Relaxed point defects in Na2FeO4 (Cmcm)

Each is one defect in a periodic cell, named by the atoms that it adds and removes. Nearby atoms may have rearranged, and its site needn't be the most stable one. Unless it was free, the lattice is the bulk crystal's, which may come from another functional.

One O vacancy (Fe16Na32O63), relaxed in r2SCAN+U:
111
Lattice="0 9.13 -7.1238 0 18.26 0 11.5195 -9.13 14.2476" pbc="T T T"
O 0.065 25.237 -6.895
Fe 0.037 7.785 -5.491
O 1.256 8.902 -5.453
O 1.277 18.121 -5.395
O 0.289 15.67 -4.371
O 0.331 6.736 -4.264
Na 2.799 9.215 -3.586
Na 2.818 18.387 -3.602
O 0.12 11.262 -3.275
O 0.123 20.447 -3.252
O 3.135 6.986 -2.851
O 3.149 16.088 -2.92
Fe 0.037 10.449 -1.873
O 1.221 18.431 -1.88
Fe 0.035 19.582 -1.882
O 1.339 5.221 -1.808
O 1.227 9.299 -1.842
O 1.49 14.233 -1.826
O 4.342 9.714 -1.72
O 4.154 13.941 -1.72
Fe 2.92 15.041 -1.682
O 4.353 18.807 -1.737
Fe 2.803 5.965 -1.615
Na 2.729 12.012 -1.575
Na 2.655 21.144 -1.552
O 4.001 23.088 -1.598
O 0.343 2.328 -0.619
O 0.323 11.491 -0.642
O 2.986 15.867 -0.286
O 2.766 6.798 -0.219
Na 2.81 18.191 -0.052
Na 5.677 4.628 0.037
Na 2.809 9.122 0.026
Na 5.682 13.771 0.051
O 5.772 6.949 0.307
O 5.946 16.074 0.317
O 3.243 2.177 0.637
O 3.257 11.385 0.648
Na 5.624 10.83 1.584
Na 5.562 19.955 1.588
O 1.446 3.93 1.687
Fe 5.782 7.796 1.693
O 7.031 8.88 1.676
O 1.469 13.136 1.718
Fe 5.799 16.907 1.707
O 6.965 18.075 1.738
O 4.323 17.635 1.821
Fe 2.914 3.208 1.871
O 4.088 4.371 1.87
O 4.382 8.64 1.864
Fe 2.935 12.405 1.891
O 4.112 13.568 1.884
Na 2.594 6.24 2.033
Na 2.728 15.471 2.011
O 6.057 6.775 2.946
O 6.065 15.895 2.966
O 2.979 2.384 3.269
O 3.008 11.587 3.291
Na 8.561 9.174 3.528
Na 8.569 18.329 3.521
Na 5.704 4.519 3.585
Na 5.672 13.633 3.611
O 5.851 2.2 3.86
O 5.875 11.305 3.868
O 9.017 6.88 4.138
O 8.94 16.062 4.2
Na 5.565 -1.673 5.16
Fe 5.787 1.361 5.248
Na 5.578 7.42 5.169
O 7 0.238 5.266
O 9.88 4.665 5.335
O 7.009 9.336 5.277
Fe 5.796 10.461 5.253
O 7.221 14.229 5.282
O 7.255 5.208 5.365
Fe 8.756 5.873 5.408
O 10.106 9.678 5.387
O 9.879 13.909 5.421
Fe 8.658 15.025 5.436
O 10.087 18.852 5.382
Na 8.462 2.791 5.513
Na 8.44 11.994 5.507
O 6.069 2.392 6.49
O 6.054 11.492 6.499
O 9.062 6.721 6.772
O 8.689 15.856 6.829
Na 8.597 -0.089 7.082
Na 11.389 4.553 7.148
Na 8.568 9.052 7.114
Na 11.462 13.771 7.137
O 8.936 2.182 7.735
O 8.907 11.343 7.711
Na 11.334 1.678 8.706
Na 11.358 10.895 8.702
O 7.229 -5.092 8.852
O 7.208 3.965 8.859
O 9.985 8.555 8.908
O 9.892 13.466 8.947
O 10.124 -0.555 8.956
Fe 8.66 3.204 8.987
O 9.87 4.332 8.96
Fe 8.663 12.359 8.969
Na 8.445 -2.882 9.08
Na 8.602 6.336 9.066
Fe 11.518 7.986 9.145
O 8.756 2.358 10.371
O 8.733 11.512 10.351
Na 11.444 4.432 10.706
Na 11.458 13.623 10.668
Na 11.295 -1.671 12.136
Na 11.417 7.319 12.161
